Relaxed point defects in Dy6PtCl10 (P-1)

Each is one defect in a periodic cell, named by the atoms that it adds and removes. Nearby atoms may have rearranged, and its site needn't be the most stable one. Unless it was free, the lattice is the bulk crystal's, which may come from another functional.

One interstitial Dy atom (Cl30Dy19Pt3, charge +1, atomic moments summing to 1.5 μB), loosely relaxed in r2SCAN+rVV10:
52
Lattice="-3.6737 4.8108 7.8954 5.924 -3.5308 7.9124 11.3175 8.3192 -0.0258" pbc="T T T"
Dy 2.06 0.619 1.574
Dy 10.189 7.056 1.999
Cl 4.529 0.975 2.875
Cl 5.764 7.203 3.612
Cl 12.441 7.337 3.568
Cl 9.184 5.699 4.241
Cl 5.739 3.778 4.957
Cl 2.139 1.826 5.601
Cl 9.183 1.847 5.645
Dy 4.352 6.048 5.744
Dy 11.352 6.15 5.847
Dy 1.187 4.216 6.271
Dy 8.166 4.206 6.315
Cl 10.106 8.526 6.448
Cl 5.819 0.196 6.602
Dy 4.315 2.516 6.95
Dy 8.732 10.921 6.99
Dy 11.291 2.522 7.108
Cl -0.193 6.578 7.244
Cl 6.75 6.562 7.177
Cl 13.747 6.64 7.215
Pt 3.266 4.815 7.837
Pt 5.903 -3.477 7.904
Pt 10.249 4.846 7.884
Cl -0.233 3.08 8.492
Cl 6.734 3.11 8.509
Cl 13.746 3.055 8.48
Dy 9.112 7.161 8.593
Dy 4.87 -1.179 8.817
Dy 2.191 7.084 8.758
Cl 3.355 1.131 9.17
Cl 7.753 9.51 9.151
Cl 10.448 1.133 9.284
Dy 5.339 5.414 9.396
Dy 12.367 5.41 9.458
Dy 2.186 3.512 9.886
Dy 9.17 3.534 9.978
Cl 4.4 7.829 10.009
Cl 7.051 -0.524 10.152
Cl 11.237 7.876 10.159
Cl 7.737 5.991 10.743
Cl 14.802 5.817 10.8
Cl 4.406 3.864 11.465
Dy 10.236 6.049 11.963
Cl 8.019 2.221 12.125
Cl 1.099 2.303 12.172
Cl 4.634 0.352 12.87
Cl 9.009 8.517 12.853
Cl 12.375 6.652 13.547
Dy 3.334 2.646 13.757
Dy 11.448 9.163 14.243
Cl 9.109 4.994 14.322

One interstitial Dy atom (Cl30Dy19Pt3, charge +2, atomic moments summing to 0.7 μB), loosely relaxed in r2SCAN+rVV10:
52
Lattice="-3.6737 4.8108 7.8954 5.924 -3.5308 7.9124 11.3175 8.3192 -0.0258" pbc="T T T"
Cl 4.561 4.684 1.418
Dy 2.066 0.607 1.575
Dy 10.197 7.054 1.99
Cl 4.53 0.948 2.885
Cl 12.438 7.334 3.574
Cl 5.785 7.357 3.602
Cl 9.166 5.692 4.241
Cl 5.754 3.797 4.955
Cl 2.141 1.826 5.603
Cl 9.171 1.856 5.656
Dy 4.361 6.042 5.733
Dy 11.328 6.149 5.82
Dy 1.179 4.207 6.251
Dy 8.157 4.211 6.329
Cl 10.095 8.51 6.451
Cl 5.824 0.21 6.601
Dy 4.317 2.522 6.941
Dy 8.732 10.922 6.976
Dy 11.264 2.499 7.129
Cl 6.762 6.571 7.187
Cl 13.744 6.618 7.18
Cl -0.181 6.576 7.25
Pt 3.267 4.825 7.825
Pt 5.907 -3.478 7.894
Pt 10.263 4.85 7.897
Cl -0.227 3.07 8.477
Cl 6.735 3.124 8.521
Cl 13.744 3.072 8.457
Dy 9.129 7.164 8.604
Dy 4.903 -1.167 8.819
Dy 2.166 7.064 8.785
Cl 3.341 1.125 9.141
Cl 7.78 9.508 9.156
Dy 12.442 5.409 9.342
Dy 5.333 5.429 9.403
Dy 2.189 3.499 9.879
Dy 9.154 3.537 9.986
Cl 4.378 7.825 10.019
Cl 7.082 -0.529 10.148
Cl 11.301 7.774 10.269
Cl 7.724 5.997 10.749
Cl 14.801 5.825 10.779
Cl 4.409 3.86 11.45
Dy 10.135 6.046 12.036
Cl 8.025 2.215 12.118
Cl 1.104 2.327 12.168
Cl 4.635 0.359 12.861
Cl 8.976 8.497 12.863
Cl 12.319 6.617 13.581
Dy 3.347 2.659 13.754
Dy 11.474 9.161 14.205
Cl 9.052 4.984 14.314

One interstitial Pt atom (Cl30Dy18Pt4, charge -2), loosely relaxed in r2SCAN+rVV10:
52
Lattice="-3.6737 4.8108 7.8954 5.924 -3.5308 7.9124 11.3175 8.3192 -0.0258" pbc="T T T"
Pt 0.094 0.079 0.186
Cl 4.575 4.656 1.409
Dy 10.274 7.109 2.147
Dy 1.976 1.026 2.167
Cl 4.698 0.973 2.983
Cl 5.458 7.376 3.651
Cl 12.404 7.414 3.845
Cl 9.128 5.636 4.266
Cl 2.318 2.436 4.642
Cl 5.691 3.731 5.046
Cl 9.245 1.848 5.624
Dy 4.321 5.985 5.839
Dy 11.274 6.083 5.951
Dy 8.142 4.129 6.37
Dy 0.958 4.242 6.431
Cl 9.711 8.332 6.439
Cl 5.647 0.152 6.506
Cl 3.29 8.506 6.64
Dy 3.88 2.323 6.889
Dy 11.352 2.499 7.09
Dy 8.7 10.836 7.069
Cl 6.703 6.443 7.288
Cl 1.278 1.535 7.443
Cl 13.743 6.537 7.354
Pt 3.21 4.719 7.836
Pt 10.213 4.773 7.95
Cl 6.769 3.06 8.534
Pt -0.779 3.906 8.497
Cl 13.767 3.136 8.62
Dy 2.19 6.995 8.724
Dy 4.839 -1.152 8.807
Dy 9.052 7.042 8.794
Cl 7.678 9.459 9.271
Cl 3.705 1.205 9.472
Dy 5.212 5.183 9.48
Dy 12.243 5.44 9.544
Dy 1.766 3.304 9.662
Cl 7.01 -0.028 9.765
Dy 9.116 3.46 9.964
Cl 4.359 7.635 10.158
Cl 11.22 7.81 10.162
Cl 7.733 5.765 10.801
Cl 14.722 5.814 10.814
Cl 4.128 3.95 11.571
Cl 8.011 2.395 12.205
Cl 1.182 2.196 12.299
Cl 4.489 0.283 12.781
Cl 9.07 8.673 13.012
Cl 12.37 6.723 13.568
Dy 3.463 2.611 13.904
Dy 11.571 9.101 14.353
Cl 5.898 3.417 14.79

One interstitial Pt atom (Cl30Dy18Pt4, charge -4), loosely relaxed in r2SCAN+rVV10:
52
Lattice="-3.6737 4.8108 7.8954 5.924 -3.5308 7.9124 11.3175 8.3192 -0.0258" pbc="T T T"
Dy 2.28 0.683 1.589
Cl 4.633 0.925 3.075
Cl 5.375 7.41 3.685
Cl 12.697 7.766 4.024
Cl 9.512 5.568 4.087
Cl 2.326 2.692 4.793
Cl 5.648 3.73 5.104
Cl 9.188 1.972 5.728
Dy 4.109 5.96 5.84
Dy 11.409 6.294 5.977
Cl 9.66 8.344 6.146
Dy 8.218 4.398 6.312
Cl 5.658 0.146 6.658
Dy 0.802 4.076 6.653
Cl 3.054 8.517 6.683
Dy 8.603 10.782 6.679
Dy 3.875 2.377 6.908
Cl 6.519 6.375 7.054
Dy 11.309 2.684 7.173
Cl 13.853 6.539 7.418
Cl 1.332 1.374 7.456
Pt 3.1 4.728 7.928
Pt 10.24 5.044 7.962
Pt 7.716 13.031 7.96
Cl 6.818 3.171 8.507
Cl 13.609 3.116 8.63
Cl 7.015 9.023 8.612
Pt -0.901 2.937 8.779
Dy 2.101 7.009 8.821
Dy 9.374 7.597 8.834
Dy 4.931 -1.358 8.974
Cl 10.37 1.294 9.321
Cl 3.84 1.165 9.446
Dy 5.196 5.26 9.439
Dy 12.344 5.446 9.591
Cl 7.145 -0.291 9.794
Dy 1.768 3.187 9.784
Dy 7.846 11.143 9.937
Dy 9.064 3.797 9.967
Cl 4.213 7.611 10.311
Cl 11.518 7.826 10.347
Cl 7.735 6.13 10.66
Cl 14.679 6.052 10.91
Cl 4.232 3.966 11.606
Cl 7.873 2.596 12.146
Cl 0.997 2.274 12.383
Cl 4.593 0.481 12.742
Cl 9.009 8.772 12.966
Cl 12.095 6.671 13.466
Dy 3.251 2.633 13.842
Dy 11.447 8.996 14.473
Cl 5.681 3.253 15.11

One interstitial Pt atom (Cl30Dy18Pt4, charge -1, atomic moments summing to 0.8 μB), loosely relaxed in r2SCAN+rVV10:
52
Lattice="-3.6737 4.8108 7.8954 5.924 -3.5308 7.9124 11.3175 8.3192 -0.0258" pbc="T T T"
Pt 0.134 0.073 0.206
Cl 4.538 4.644 1.382
Dy 1.975 1.034 2.242
Dy 10.278 7.084 2.156
Cl 4.74 0.957 3.03
Cl 5.408 7.369 3.667
Cl 12.424 7.37 3.837
Cl 9.145 5.627 4.266
Cl 2.33 2.409 4.659
Cl 5.64 3.743 5.123
Cl 9.224 1.875 5.587
Dy 4.324 6.027 5.884
Dy 11.294 6.077 5.965
Dy 0.982 4.301 6.297
Dy 8.143 4.142 6.369
Cl 5.614 0.122 6.514
Cl 9.71 8.309 6.457
Cl 3.309 8.505 6.69
Dy 3.871 2.303 6.917
Dy 11.336 2.489 7.065
Dy 8.764 10.84 7.09
Cl 6.674 6.449 7.333
Cl 13.766 6.513 7.368
Cl 1.198 1.603 7.455
Pt 3.184 4.724 7.843
Pt 10.221 4.766 7.949
Pt -0.743 4.141 8.371
Cl 6.717 3.084 8.528
Cl 13.787 3.131 8.62
Dy 2.088 6.992 8.707
Dy 4.842 -1.176 8.832
Dy 9.075 7.032 8.819
Cl 7.731 9.473 9.28
Cl 3.658 1.178 9.439
Dy 5.182 5.219 9.525
Dy 12.249 5.407 9.56
Dy 1.737 3.323 9.651
Cl 6.999 -0.034 9.793
Dy 9.101 3.452 9.933
Cl 4.247 7.626 10.181
Cl 11.24 7.784 10.181
Cl 7.713 5.745 10.796
Cl 14.743 5.786 10.822
Cl 4.08 3.918 11.536
Cl 8.075 2.35 12.177
Cl 1.215 2.155 12.294
Cl 4.483 0.267 12.759
Cl 9.105 8.662 13.037
Cl 12.447 6.713 13.588
Dy 3.487 2.628 13.905
Dy 11.608 9.073 14.358
Cl 5.97 3.479 14.577

One interstitial Pt atom (Cl30Dy18Pt4, charge -3, atomic moments summing to 0.7 μB), loosely relaxed in r2SCAN+rVV10:
52
Lattice="-3.6737 4.8108 7.8954 5.924 -3.5308 7.9124 11.3175 8.3192 -0.0258" pbc="T T T"
Pt 0.102 0.11 0.25
Dy 10.294 7.149 2.2
Dy 2.002 1.11 2.269
Cl 4.713 0.636 3.179
Cl 5.472 7.348 3.639
Cl 12.476 7.367 3.877
Cl 9.12 5.656 4.281
Cl 2.557 2.471 4.606
Cl 5.703 3.844 5.081
Cl 9.221 1.959 5.531
Cl 6.549 10.219 5.75
Dy 4.323 6.103 5.943
Dy 11.297 6.089 5.956
Dy 1.045 4.208 6.238
Dy 8.114 4.182 6.392
Cl 9.708 8.327 6.481
Cl 5.771 0.158 6.57
Cl 3.248 8.505 6.719
Dy 4.002 2.361 6.93
Dy 11.326 2.469 7.074
Dy 8.832 10.87 7.209
Cl 1.327 1.496 7.274
Cl 6.683 6.516 7.401
Cl 13.752 6.495 7.357
Pt 3.187 4.699 7.825
Pt 10.222 4.772 7.939
Pt -0.758 4.374 8.206
Cl 6.717 3.112 8.544
Cl 13.782 3.137 8.632
Dy 1.675 6.735 8.695
Dy 4.822 -1.137 8.814
Dy 9.068 7.025 8.829
Cl 10.402 1.1 9.252
Cl 3.613 1.18 9.44
Cl 7.811 9.489 9.409
Dy 1.592 3.252 9.496
Dy 12.253 5.404 9.54
Dy 5.057 5.293 9.559
Cl 6.887 0.007 9.929
Dy 9.113 3.46 9.935
Cl 3.938 7.584 10.215
Cl 11.266 7.811 10.152
Cl 7.709 5.741 10.809
Cl 14.702 5.824 10.825
Cl 4.127 3.814 11.521
Cl 8.186 2.286 12.138
Cl 1.244 2.106 12.31
Cl 4.446 0.205 12.766
Cl 9.098 8.649 13.047
Dy 3.551 2.59 13.946
Cl 6.075 3.539 14.261
Dy 11.641 9.064 14.375

One interstitial Cl atom (Cl31Dy18Pt3, charge +1), loosely relaxed in r2SCAN+rVV10:
52
Lattice="-3.6737 4.8108 7.8954 5.924 -3.5308 7.9124 11.3175 8.3192 -0.0258" pbc="T T T"
Cl 4.692 4.702 1.542
Dy 1.961 0.587 1.604
Dy 10.058 6.938 1.868
Cl 4.503 0.863 2.895
Cl 8.903 9.279 2.868
Cl 12.206 7.393 3.551
Cl 5.533 7.321 3.805
Cl 2.222 5.656 4.258
Cl 9.418 5.664 4.399
Cl 5.929 3.818 5.14
Cl 2.138 1.959 5.45
Cl 9.501 1.836 5.879
Dy 4.406 6.043 5.935
Dy 11.646 6.265 6.02
Cl 2.929 -1.23 6.334
Dy 1.192 4.246 6.348
Dy 8.486 4.164 6.408
Cl 10.065 8.458 6.511
Cl 6.068 0.243 6.657
Dy 4.298 2.42 6.881
Dy 8.708 10.887 6.926
Dy 11.659 2.521 7.318
Cl 6.9 6.428 7.293
Cl -0.195 6.55 7.374
Pt 3.326 4.722 7.901
Cl 13.116 4.902 8.104
Cl 4.666 10.418 8.089
Pt 10.445 4.928 8.171
Cl -0.253 3.086 8.498
Dy 4.776 -1.255 8.622
Cl 6.994 3.095 8.555
Dy 9.12 7.17 8.759
Dy 2.279 7.016 8.856
Cl 3.237 1.005 9.057
Cl 7.775 9.489 9.119
Dy 5.392 5.277 9.5
Dy 2.222 3.427 9.894
Cl 6.864 -0.583 10.134
Dy 9.246 3.495 10.085
Cl 10.983 8.281 10.245
Cl 4.424 7.601 10.32
Dy 12.125 5.965 10.376
Cl 7.86 5.788 10.795
Cl 4.493 3.715 11.499
Cl 1.368 2.09 12.082
Cl 4.694 0.332 12.892
Cl 12.537 6.816 13.047
Cl 8.914 8.633 12.962
Dy 3.393 2.607 13.793
Dy 11.443 9.121 14.127
Cl 8.747 4.759 14.383
Pt 13.514 9.578 15.732

One interstitial Cl atom (Cl31Dy18Pt3, charge -1), relaxed in r2SCAN+rVV10:
52
Lattice="-3.6737 4.8108 7.8954 5.924 -3.5308 7.9124 11.3175 8.3192 -0.0258" pbc="T T T"
Pt 11.343 8.308 0.072
Cl 4.574 4.599 1.424
Dy 2.083 0.692 1.707
Dy 10.263 7.053 2.129
Cl 4.675 0.688 2.899
Cl 8.892 9.332 2.945
Cl 5.494 7.339 3.695
Cl 12.441 7.453 3.769
Cl 9.186 5.701 4.331
Cl 2.754 2.444 4.749
Cl -1.206 3.737 5.113
Cl 5.834 3.838 5.054
Cl 9.23 1.759 5.746
Cl 6.583 10.085 5.752
Dy 4.379 6.04 5.92
Dy 11.382 6.065 5.97
Dy 1.298 3.962 6.379
Dy 8.246 4.146 6.389
Cl 5.778 0.075 6.532
Cl 9.995 8.39 6.592
Cl 3.239 8.442 6.708
Dy 4.317 2.394 6.977
Dy 11.386 2.457 7.12
Dy 8.737 10.822 7.156
Cl 13.801 6.42 7.343
Cl -0.133 6.467 7.337
Cl 6.817 6.485 7.348
Cl 1.814 1.365 7.539
Pt 3.343 4.707 7.929
Pt 10.298 4.746 7.986
Cl 6.839 3.023 8.524
Cl 13.788 3.026 8.632
Cl -0.355 3.188 8.715
Dy 4.867 -1.244 8.801
Dy 2.245 6.934 8.861
Dy 9.19 7.016 8.859
Cl 7.83 9.444 9.381
Dy 5.379 5.263 9.525
Dy 12.347 5.346 9.566
Cl 4.163 1.235 9.654
Dy 2.241 3.159 9.787
Cl 7.12 -0.374 9.885
Dy 9.193 3.413 9.999
Cl 11.373 7.73 10.233
Cl 4.414 7.641 10.259
Cl 7.857 5.715 10.875
Cl 4.296 3.931 11.629
Cl 1.188 2.107 12.228
Cl 8.031 2.327 12.297
Cl 9.06 8.592 12.977
Dy 3.386 2.517 13.839
Dy 11.545 8.944 14.29

One interstitial Cl atom (Cl31Dy18Pt3, charge -3), loosely relaxed in r2SCAN+rVV10:
52
Lattice="-3.6737 4.8108 7.8954 5.924 -3.5308 7.9124 11.3175 8.3192 -0.0258" pbc="T T T"
Cl 4.505 4.659 1.467
Dy 2.119 0.505 1.625
Dy 10.239 6.79 1.89
Cl 1.109 2.862 2.354
Cl 9.01 9.144 2.832
Cl 4.626 0.93 2.936
Cl 12.288 7.533 3.741
Cl 5.493 7.518 3.769
Cl 9.104 5.747 4.308
Cl 2.282 5.737 4.371
Cl 5.805 3.781 4.737
Cl -1.11 3.806 5.091
Cl 2.441 1.86 5.68
Cl 9.006 1.784 5.887
Dy 11.28 6.032 5.908
Dy 4.6 6.005 5.988
Dy 1.369 4.175 6.398
Dy 7.992 4.234 6.498
Cl 5.828 0.105 6.62
Cl 3.072 8.479 6.63
Cl 10.247 8.495 6.581
Dy 8.668 10.746 7.022
Dy 11.209 2.515 7.14
Dy 4.666 2.65 7.073
Cl 7.019 6.829 7.15
Cl 13.783 6.468 7.281
Cl -0.109 6.509 7.36
Cl 6.127 9.833 7.614
Pt -3.598 4.773 7.928
Pt 3.351 4.807 7.995
Pt 10.223 4.835 8.016
Cl -0.085 3.077 8.557
Cl 13.532 3.246 8.712
Dy 4.891 -1.322 8.808
Dy 9.175 7.143 8.814
Cl 6.923 2.685 8.864
Dy 2.46 7.106 8.928
Cl 3.551 1.104 9.24
Dy 5.673 5.239 9.235
Dy 12.307 5.52 9.555
Cl 8.486 9.63 9.699
Cl 11.46 7.99 9.909
Dy 2.376 3.469 10.003
Dy 9.199 3.555 10.091
Cl 4.707 7.666 10.199
Cl 7.848 5.848 10.937
Cl 4.562 3.837 11.595
Cl 1.138 2.313 12.278
Cl 13.011 7.214 12.707
Cl 9.034 8.575 13.05
Dy 3.425 2.533 13.813
Dy 11.585 8.821 14.293

Dy in place of one Pt atom (Cl30Dy19Pt2, charge +1), loosely relaxed in r2SCAN+rVV10:
51
Lattice="-3.6737 4.8108 7.8954 5.924 -3.5308 7.9124 11.3175 8.3192 -0.0258" pbc="T T T"
Dy 9.977 7.026 2.118
Dy 2.197 1.294 2.184
Cl 4.755 0.935 3.023
Cl 8.814 9.372 3.086
Cl 12.471 7.277 3.401
Cl 5.51 7.219 3.542
Cl 9.02 5.915 4.362
Cl 5.734 3.82 4.987
Cl 2.216 2.016 5.244
Cl 9.157 1.802 5.643
Dy 11.396 6.094 5.827
Dy 4.405 6.098 5.892
Dy 8.384 10.302 5.933
Dy 8.196 4.185 6.32
Dy 1.194 4.308 6.381
Cl 5.769 0.043 6.603
Cl 3.173 8.462 6.62
Cl 10.382 8.577 6.578
Dy 4.334 2.467 6.953
Dy 11.34 2.511 6.969
Cl 6.804 6.525 7.274
Cl 13.828 6.488 7.283
Cl -0.187 6.593 7.462
Pt 3.314 4.749 7.915
Pt 10.281 4.824 7.874
Dy 8.231 12.393 8.378
Cl 6.787 3.042 8.482
Cl 13.663 3.034 8.56
Cl -0.285 3.331 8.578
Cl 7.849 9.602 8.684
Dy 4.915 -1.435 8.79
Dy 2.335 7.081 8.831
Dy 9.209 7.119 8.774
Cl 3.434 1.019 9.122
Cl 10.382 1.082 9.208
Dy 5.39 5.288 9.513
Dy 12.325 5.397 9.478
Dy 2.193 3.363 9.899
Dy 9.188 3.477 9.903
Cl 11.421 7.847 10.008
Cl 6.804 -0.078 10.109
Cl 4.547 7.749 10.142
Cl 7.872 5.788 10.78
Cl 4.387 3.761 11.559
Cl 8.091 2.336 12.232
Cl 1.172 2.194 12.28
Cl 4.693 0.328 12.89
Cl 9.104 8.689 12.923
Cl 11.865 6.561 13.261
Dy 3.339 2.54 13.871
Dy 11.576 8.999 14.394

Dy in place of one Pt atom (Cl30Dy19Pt2, charge -1), loosely relaxed in r2SCAN+rVV10:
51
Lattice="-3.6737 4.8108 7.8954 5.924 -3.5308 7.9124 11.3175 8.3192 -0.0258" pbc="T T T"
Dy 2.318 0.852 1.602
Dy 9.959 7.002 2.077
Cl 8.862 9.358 3.042
Cl 4.693 1.054 3.071
Cl 12.395 7.198 3.387
Cl 5.486 7.262 3.595
Cl 9.027 5.858 4.371
Cl 5.695 3.804 5.048
Cl 2.061 1.897 5.625
Cl 9.164 1.837 5.672
Dy 4.295 6.051 5.895
Dy 11.395 6.113 5.853
Dy 8.522 10.58 5.906
Dy 8.179 4.207 6.355
Dy 1.02 4.232 6.512
Cl 10.293 8.56 6.533
Cl 5.772 0.052 6.626
Cl 3.234 8.503 6.633
Dy 4.258 2.449 7.027
Dy 11.345 2.542 7.017
Cl 6.75 6.518 7.267
Cl 13.81 6.525 7.325
Cl -0.075 6.765 7.26
Pt 10.261 4.832 7.899
Pt 3.247 4.76 7.951
Dy 8.177 12.346 8.211
Cl 6.77 3.049 8.539
Cl 13.616 3.065 8.579
Dy 9.186 7.141 8.735
Cl 7.816 9.57 8.719
Dy 5.026 -1.474 8.789
Cl -0.178 3.118 8.805
Dy 2.278 7.09 8.847
Cl 3.489 1.069 9.24
Cl 10.421 1.147 9.243
Dy 5.355 5.326 9.497
Dy 12.294 5.464 9.503
Dy 9.171 3.518 9.944
Cl 11.399 7.94 9.921
Dy 2.237 3.438 10.039
Cl 7.124 -0.4 10.075
Cl 4.504 7.777 10.165
Cl 7.844 5.835 10.787
Cl 4.435 3.868 11.622
Cl 8.029 2.266 12.236
Cl 1.158 2.216 12.303
Cl 4.772 0.39 12.486
Cl 9.069 8.68 12.938
Cl 12.015 6.713 13.051
Dy 3.416 2.421 13.905
Dy 11.564 9.024 14.391

Dy in place of one Pt atom (Cl30Dy19Pt2, charge -3), loosely relaxed in r2SCAN+rVV10:
51
Lattice="-3.6737 4.8108 7.8954 5.924 -3.5308 7.9124 11.3175 8.3192 -0.0258" pbc="T T T"
Dy 2.221 0.874 1.589
Dy 9.682 7.249 2.097
Cl 4.67 1.097 3.031
Cl 12.298 7.298 3.334
Cl 8.763 9.561 3.287
Cl 5.591 7.25 3.576
Cl 9.007 5.845 4.371
Cl 5.715 3.756 5.073
Cl 2.119 1.915 5.638
Cl 9.156 1.876 5.617
Dy 11.436 6.131 5.766
Dy 4.335 6.027 5.887
Dy 8.39 10.525 5.937
Dy 8.208 4.247 6.382
Cl 3.064 8.406 6.49
Cl 10.403 8.59 6.512
Cl 5.775 0.094 6.616
Dy 1.014 4.202 6.559
Dy 11.387 2.557 6.935
Dy 4.276 2.439 7.085
Cl 13.779 6.74 7.061
Cl 6.773 6.506 7.281
Cl -0.103 6.697 7.252
Pt 10.335 4.838 7.842
Pt 3.276 4.773 7.964
Dy 8.086 12.301 8.296
Cl 13.561 2.739 8.556
Cl 6.838 3.089 8.596
Cl 7.906 9.491 8.634
Dy 4.911 -1.512 8.721
Dy 2.241 7.092 8.8
Dy 9.419 7.17 8.761
Cl -0.112 3.11 8.873
Cl 10.339 1.135 9.154
Cl 3.488 1.094 9.294
Dy 12.604 5.361 9.296
Dy 5.369 5.349 9.51
Dy 9.31 3.568 9.934
Cl 11.627 7.814 9.996
Dy 2.261 3.483 10.092
Cl 4.47 7.791 10.143
Cl 6.975 -0.437 10.163
Cl 7.934 5.867 10.745
Cl 4.462 3.875 11.664
Cl 8.118 2.199 12.183
Cl 1.09 2.262 12.276
Cl 4.811 0.374 12.631
Cl 9.071 8.703 12.81
Cl 11.822 6.594 13.351
Dy 3.3 2.337 13.969
Dy 11.481 9.07 14.489

Dy in place of one Pt atom (Cl30Dy19Pt2, charge -2, atomic moments summing to 0.6 μB), loosely relaxed in r2SCAN+rVV10:
51
Lattice="-3.6737 4.8108 7.8954 5.924 -3.5308 7.9124 11.3175 8.3192 -0.0258" pbc="T T T"
Dy 2.333 0.888 1.55
Dy 9.91 7.04 2.055
Cl 4.692 1.056 3.081
Cl 8.863 9.408 3.155
Cl 12.362 7.247 3.385
Cl 5.531 7.275 3.573
Cl 9.002 5.888 4.375
Cl 5.689 3.795 5.062
Cl 9.141 1.87 5.65
Cl 2.032 1.89 5.662
Dy 11.403 6.133 5.807
Dy 8.509 10.594 5.821
Dy 4.278 6.038 5.884
Dy 8.181 4.244 6.368
Cl 5.773 0.079 6.645
Dy 0.943 4.204 6.557
Cl 3.145 8.466 6.568
Cl 10.292 8.585 6.56
Dy 4.231 2.451 7.04
Dy 11.347 2.551 6.976
Cl 13.81 6.612 7.197
Cl -0.073 6.783 7.214
Cl 6.751 6.53 7.284
Pt 10.293 4.849 7.872
Pt 3.224 4.767 7.95
Dy 8.215 12.295 8.224
Cl 13.599 2.896 8.554
Cl 6.789 3.086 8.557
Dy 5.007 -1.528 8.753
Dy 2.232 7.091 8.824
Dy 9.279 7.161 8.77
Cl 7.804 9.544 8.838
Cl -0.146 3.069 8.883
Cl 10.383 1.155 9.211
Cl 3.493 1.069 9.252
Dy 12.467 5.386 9.376
Dy 5.333 5.348 9.483
Dy 9.227 3.551 9.935
Cl 11.526 7.84 9.965
Cl 7.068 -0.441 10.132
Dy 2.248 3.449 10.064
Cl 4.455 7.784 10.165
Cl 7.866 5.849 10.769
Cl 4.446 3.889 11.634
Cl 8.058 2.239 12.194
Cl 1.133 2.248 12.299
Cl 4.807 0.422 12.47
Cl 9.087 8.696 12.91
Cl 11.947 6.632 13.219
Dy 3.393 2.398 13.922
Dy 11.574 9.038 14.425

Dy in place of one Cl atom (Cl29Dy19Pt3, charge +2), loosely relaxed in r2SCAN+rVV10:
51
Lattice="-3.6737 4.8108 7.8954 5.924 -3.5308 7.9124 11.3175 8.3192 -0.0258" pbc="T T T"
Dy 2.097 0.529 1.625
Dy 10.205 6.944 1.977
Cl 4.661 0.96 2.893
Cl 8.828 9.184 2.938
Cl 12.453 7.261 3.562
Cl 5.487 7.391 3.583
Cl 9.086 5.763 4.239
Cl 5.705 3.883 4.721
Cl 1.862 1.913 5.484
Cl 9.075 1.75 5.649
Dy 4.445 6.148 5.765
Dy 11.282 6.092 5.803
Dy 8.095 4.149 6.338
Dy 1.197 4.348 6.38
Dy 4.196 2.495 6.469
Cl 3.205 8.453 6.562
Cl 10.188 8.529 6.573
Dy 11.276 2.474 6.935
Dy 8.728 10.897 6.905
Cl 6.834 6.64 7.062
Cl 6.033 0.547 7.199
Cl 13.729 6.558 7.263
Cl -0.11 6.595 7.388
Pt 3.442 4.725 7.808
Pt 10.22 4.81 7.835
Pt 5.947 -3.493 7.919
Cl 13.756 3.083 8.411
Cl -0.155 3.107 8.546
Dy 2.465 7.092 8.834
Dy 9.246 7.165 8.78
Dy 4.725 -1.361 8.916
Cl 7.735 9.468 9.049
Cl 3.324 1.061 9.154
Cl 10.524 1.119 9.216
Dy 5.675 5.353 9.252
Dy 12.318 5.352 9.422
Dy 5.936 1.906 9.733
Dy 2.301 3.478 9.866
Dy 9.129 3.572 9.868
Cl 4.625 7.687 10.148
Cl 11.436 7.779 10.114
Cl 7.054 -0.51 10.208
Cl 7.909 5.925 10.816
Cl 4.642 3.684 11.402
Cl 7.948 2.287 12.11
Cl 1.19 2.529 12.273
Cl 4.702 0.503 12.819
Cl 9.03 8.67 12.887
Cl 12.482 6.748 13.462
Dy 3.388 2.737 13.885
Dy 11.509 9.103 14.15

Dy in place of one Cl atom (Cl29Dy19Pt3, charge +4), loosely relaxed in r2SCAN+rVV10:
51
Lattice="-3.6737 4.8108 7.8954 5.924 -3.5308 7.9124 11.3175 8.3192 -0.0258" pbc="T T T"
Dy 2.087 0.426 1.634
Dy 10.172 6.866 1.969
Cl 1.027 2.855 2.432
Cl 4.612 0.947 2.893
Cl 8.846 9.13 2.949
Cl 12.331 7.239 3.611
Cl 5.466 7.359 3.587
Cl 9.114 5.691 4.304
Cl 5.666 3.827 4.777
Cl 1.929 1.82 5.595
Cl 9.063 1.827 5.563
Dy 4.453 6.127 5.809
Dy 11.287 6.073 5.885
Dy 8.017 4.171 6.3
Dy 1.208 4.258 6.389
Cl 3.071 8.387 6.478
Dy 4.224 2.446 6.622
Cl 10.22 8.48 6.645
Dy 11.273 2.401 6.894
Dy 8.715 10.855 6.862
Cl 6.828 6.629 7.101
Cl 6.122 0.496 7.315
Cl 13.701 6.506 7.321
Cl -0.12 6.526 7.407
Pt 10.221 4.816 7.845
Pt 3.419 4.733 7.851
Pt 7.65 13.105 7.869
Cl 13.716 3.042 8.406
Cl -0.155 3.042 8.561
Dy 2.361 7.086 8.821
Dy 4.71 -1.427 8.891
Dy 9.25 7.231 8.852
Cl 7.689 9.423 9.006
Cl 3.49 1.085 9.24
Cl 10.417 1.154 9.154
Dy 5.574 5.473 9.328
Dy 12.36 5.316 9.52
Dy 9.173 3.607 9.813
Dy 2.285 3.486 9.92
Dy 6.058 1.819 9.961
Cl 11.472 7.748 10.149
Cl 4.547 7.815 10.053
Cl 7.957 5.881 10.821
Cl 4.687 3.708 11.429
Cl 7.957 2.211 12.049
Cl 1.197 2.537 12.313
Cl 4.713 0.519 12.814
Cl 8.973 8.656 12.907
Cl 12.471 6.703 13.43
Dy 3.398 2.737 13.921
Dy 11.506 9.052 14.125
